Relaxed surfaces of Pb3Sr2Si3O11 (P-6)

Miller indices refer to the conventional cell with roughly a = 10.0 Å, c = 10.5 Å. A slab's termination, or an adsorbate's site, needn't be the most stable one. Unless it was free, the lattice is the bulk crystal's, which may come from another functional.

A (0001) slab (33 O, 9 Pb, 9 Si and 6 Sr atoms), relaxed in r2SCAN with the first 20 atoms held:
57
Lattice="10.0331 0 0 -5.0166 8.689 0 0 0 25.0794" pbc="T T F"
O 6.965 0.784 10.78
O 2.213 2.265 10.78
O 5.872 5.64 10.78
Sr 0 5.793 11.232
Sr 5.017 2.896 11.299
O -0.748 2.818 12.099
O 2.95 6.632 12.099
O -2.202 7.928 12.099
Pb 7.322 0.021 12.835
Pb 1.374 2.337 12.835
Pb 6.354 6.331 12.835
O 1.468 4.621 13.005
O -1.749 5.107 13.005
O 0.28 7.65 13.005
O 4.125 1.371 13.068
O 6.784 2.887 13.068
O 4.141 4.431 13.068
Si -1.773 3.469 13.187
Si 2.899 5.419 13.187
Si -1.126 8.49 13.187
Sr 5.017 2.896 7.946
Sr 0 5.793 7.94
O 6.704 1.013 8.156
O 2.542 2.377 8.156
O 5.804 5.299 8.156
Si 6.09 0.263 9.439
Si 2.199 3.283 9.439
O 0.859 4.197 9.371
Si 6.76 5.143 9.439
O -1.811 5.846 9.371
O 0.952 7.334 9.371
O 4.604 0.944 9.678
O 6.914 3.515 9.678
O 3.532 4.23 9.678
Pb 2.556 0.166 9.861
Pb 8.611 2.13 9.861
Pb 3.883 6.393 9.861
O -1.006 3.129 14.601
O 2.81 6.254 14.601
O -1.804 7.996 14.601
Sr 5.017 2.896 14.97
Sr 0 5.793 15.123
O 3.256 1.482 16.215
O 7.122 2.078 16.215
Si -1.597 3.046 16.177
O 4.672 5.129 16.215
Si 3.178 5.783 16.177
Si -1.58 8.549 16.177
O -1.981 4.633 16.416
O 1.994 4.657 16.416
O -0.013 8.088 16.416
O -0.355 2.541 17.061
O 2.993 7.111 17.061
O -2.638 7.726 17.061
Pb 6.774 0.16 17.582
Pb 1.768 2.742 17.582
Pb 6.508 5.787 17.582

A (10-11) slab (66 O, 18 Pb, 18 Si and 12 Sr atoms), relaxed in r2SCAN with the first 57 atoms held:
114
Lattice="10.0331 0 0 5.0166 13.613 0 0 0 30.4156" pbc="T T F"
O 9.158 12.129 12.033
Sr 10.033 0.672 12.052
O 7.831 4.068 12.093
Sr 10.033 9.788 12.085
O 7.23 8.986 12.24
O 9.691 7.163 12.432
O 4.268 10.354 12.656
Si 13.276 11.607 12.85
Pb 6.354 2.482 12.853
Si 11.144 6.666 13.031
O 2.95 3.24 13.091
Pb 7.646 6.603 13.107
O 11.8 11.144 13.221
Si 2.899 1.629 13.33
O 11.981 8.041 13.38
Pb 6.39 10.613 13.496
O 8.285 1.569 13.687
O 13.916 12.65 14.023
O 1.468 1.26 14.06
O 4.141 1.09 14.167
Sr 10.033 3.372 14.29
O 11.018 5.65 14.257
Sr 10.033 12.436 14.281
O 9.142 10.176 14.389
O 5.872 3.622 14.696
Si 8.26 0.384 14.831
Pb 3.768 5.076 14.949
O 8.26 4.778 15.309
Pb 12.339 9.135 15.279
O 6.784 0.104 15.355
O 7.831 8.07 15.411
Si 8.907 9.266 15.673
Si 6.818 4.34 15.838
Pb 6.39 13.545 15.927
O 9.285 0.806 16.027
O 10.313 8.589 16.204
O 5.872 5.594 16.331
O 2.95 7.242 16.409
Sr 5.017 1.472 16.477
Sr 10.033 6.04 16.502
O 9.142 12.749 16.523
O 3.505 3.666 16.65
O 10.822 3.689 16.622
O 8.382 10.183 16.999
O 6.87 3.288 17.106
Pb 6.354 7.617 17.11
O 2.213 1.468 17.294
Si 2.105 3.111 17.319
Si 8.907 11.656 17.654
Pb 12.339 12.067 17.71
Si 2.899 7.305 18.037
Pb 8.652 2.437 18.132
O 8.285 6.966 18.161
O 6.965 0.523 18.434
O 10.313 11.26 18.418
O 11.501 6.656 18.535
O 12.818 8.93 18.51
O 9.909 1.918 7.83
O 10.776 9.143 8.053
Pb 9.055 10.631 8.335
Pb 1.943 1.211 8.502
O 7.973 0.07 8.716
Si 9.082 1.199 9.004
O 13.291 9.912 9.237
Si 11.694 9.697 9.264
O 0.331 0.38 9.733
O 10.904 11.131 9.654
O 7.924 12.837 9.697
Sr 9.754 6.994 9.826
Sr 4.982 11.502 9.777
O 9.643 4.664 10.015
O 8.53 9.244 9.972
O 5.839 9.255 9.986
O 8.485 2.198 10.23
Pb 11.462 13.225 10.273
O 11.52 8.654 10.52
Si 7.153 8.61 10.635
O 7.356 7.006 10.692
Si 8.985 3.613 11.003
Pb 2.087 3.996 11.007
Pb 3.775 8.407 11.028
Si 7.912 12.842 11.32
O 13.312 12.5 11.476
O 2.772 0.853 11.844
O 11.965 5.984 11.787
O 10.283 3.084 11.911
O 6.489 12.17 11.861
Sr 10.047 8.782 18.577
Sr 5.269 4.304 18.702
O 7.81 12.169 18.776
O 4.664 1.791 18.92
O 4.065 6.593 18.91
O 2.179 3.429 18.959
O 9.315 4.896 19.437
Pb 2.755 0.988 19.505
Si 8.3 6.157 19.583
Si 6.085 1.255 19.655
O 4.998 9.622 19.845
O 6.908 2.606 19.932
Si 13.4 9.646 19.893
O 6.809 5.853 20.047
O 12.704 11.079 20.012
Pb 11.384 5.091 20.088
O 8.458 9.836 20.267
Pb 6.617 11.1 20.44
O 9.093 7.258 20.657
O 5.587 0.228 20.789
Sr 5.328 7.437 20.943
Sr 10.509 11.572 20.862
O 12.978 8.642 21.163
Si 8.553 8.666 21.421
O 7.155 8.503 22.13
O 9.93 9.155 22.22
Pb 11.485 7.696 22.412

A (10-10) slab (66 O, 18 Pb, 18 Si and 12 Sr atoms), relaxed in r2SCAN with the first 63 atoms held:
114
Lattice="10.0331 0 0 0 10.4792 0 0 0 32.7779" pbc="T T F"
O 8.26 5.24 11.854
Sr 0 0 11.967
Sr 0 3.507 11.967
Sr 0 6.972 11.967
O 5.872 3.959 12.12
O 5.872 6.52 12.12
Si 2.899 1.552 12.341
Si 2.899 8.927 12.341
Si 6.818 5.24 12.541
O 8.285 1.734 12.653
O 8.285 8.745 12.653
O 1.468 1.734 13.138
O 1.468 8.745 13.138
O 4.141 1.672 13.328
O 4.141 8.808 13.328
O 0.789 5.24 13.56
O 3.505 5.24 13.595
O 6.87 5.24 14.189
Si 8.26 1.552 14.291
Si 8.26 8.927 14.291
O 8.9 0 14.528
Si 2.105 5.24 14.465
Sr 5.017 0 14.863
O 6.784 1.672 14.873
O 9.285 2.64 14.942
Sr 5.017 3.44 14.863
Sr 5.017 7.039 14.863
O 9.285 7.839 14.942
O 6.784 8.808 14.873
Pb 1.374 1.904 15.423
Pb 1.374 8.575 15.423
O 2.213 3.959 15.494
Pb 8.652 5.24 15.521
O 2.213 6.52 15.494
O 4.125 1.672 16.389
O 4.125 8.808 16.389
O 4.674 5.24 16.806
O 6.965 3.959 16.976
O 6.965 6.52 16.976
Si 6.128 5.24 17.584
Pb 7.322 1.904 17.739
Pb 2.63 5.24 17.683
Pb 7.322 8.575 17.739
Si 3.891 1.552 17.958
Si 3.891 8.927 17.958
O 3.365 0 18.394
O 2.814 2.64 18.521
O 2.814 7.839 18.521
O 5.297 1.734 18.799
O 5.297 8.745 18.799
O 6.002 5.24 19.177
O 7.967 2.64 19.816
O 7.967 7.839 19.816
Pb 1.337 1.904 20.118
Pb 8.785 5.24 20.075
Pb 1.337 8.575 20.118
O 7.801 0 20.357
O 3.243 5.24 20.543
Sr 5.017 0 20.656
Sr 5.017 3.507 20.656
Sr 5.017 6.972 20.656
O 0.855 3.959 20.809
O 0.855 6.52 20.809
O 9.569 8.717 7.769
O 1.745 6.437 8.394
O 1.836 3.844 8.471
Pb 1.743 8.528 8.51
O 9.492 4.998 8.794
Pb 2.335 1.916 9.034
Si 1.06 5.145 9.058
Si 8.927 8.811 9.207
Pb 7.537 5.408 9.363
O 8.176 10.359 9.448
Si 8.599 1.417 9.531
O 7.501 2.512 9.591
O 7.797 7.757 9.741
O 0.053 1.666 9.987
O 0.148 8.793 10.261
O 1.217 5.218 10.7
O 2.938 2.561 11.078
O 2.948 7.846 11.14
Pb 3.544 5.55 11.247
Pb 6.297 8.563 11.449
Pb 6.11 1.903 11.614
O 2.791 0.003 11.7
Si 7.939 1.546 21.037
Si 7.889 8.945 21.021
Si 1.805 5.221 21.245
O 3.253 1.69 21.263
O 3.227 8.762 21.376
O 6.442 8.747 21.777
O 9.312 1.595 21.853
O 6.581 1.735 21.913
O 9.089 8.858 22.082
O 8.462 5.23 22.231
O 5.727 5.332 22.466
Si 3.175 1.64 22.914
O 1.865 5.246 22.897
Si 3.192 8.979 23.024
O 3.761 0.081 23.242
Sr 0.01 7.017 23.214
Si 7.163 5.361 23.266
O 4.158 2.856 23.361
Sr 9.818 3.332 23.432
O 1.693 1.791 23.472
Sr 0.037 0.073 23.622
O 4.304 7.952 23.633
O 1.711 8.737 23.586
Pb 3.936 4.977 23.987
O 7.465 6.782 24.017
Pb 6.335 8.688 24.034
O 7.336 4.124 24.277
Pb 6.683 1.978 24.461
O 8.738 1.597 24.721
